Relaxed structures from a DFT study of the gas-phase reaction WCl5 + SiH(NH2)3 → WHCl4 + SiCl(NH2)3; second reactant: a molecular model of a hydride on nitride, surface modeled: silicon nitride

They can include metastable forms and fragments. Learned potentials proposed many of the starting structures.

The products' complex (5 Cl, 7 H, 3 N, 1 Si and 1 W atoms, doublet), relaxed in ωB97X-D3(BJ):
17
pbc="F F F"
W -0.839 1.045 -1.889
Cl -1.807 -1.03 -2.009
Cl -2.53 2.377 -1.074
Cl 2.073 1.141 1.09
Cl -1.01 2.012 -3.927
Cl 1.328 0.414 -2.368
N -0.714 0.348 0.291
H -0.96 1.181 0.822
H -1.497 -0.295 0.4
Si 0.735 -0.404 1.018
H 0.062 2.092 -0.923
N 0.508 -0.868 2.63
H 0.049 -1.722 2.898
H 0.815 -0.308 3.407
N 1.047 -1.778 0.096
H 1.056 -1.729 -0.912
H 1.684 -2.475 0.451

The reactants' complex (5 Cl, 7 H, 3 N, 1 Si and 1 W atoms, doublet), relaxed in ωB97X-D3(BJ):
17
pbc="F F F"
W 1.405 1.691 0.552
Cl -0.576 2.576 -0.29
Cl 2.15 1.42 -1.584
Cl 2.2 3.762 0.986
Cl 0.348 1.333 2.553
Cl 3.332 0.701 1.374
N -2.029 -0.363 0.474
H -2.974 -0.683 0.324
H -2.006 0.52 0.962
Si -0.848 -0.721 -0.695
H -0.712 0.032 -1.954
N -1.014 -2.355 -1.136
H -0.845 -2.681 -2.073
H -1.253 -3.093 -0.494
N 0.7 -0.415 0.191
H 0.652 -0.855 1.108
H 1.47 -0.868 -0.297
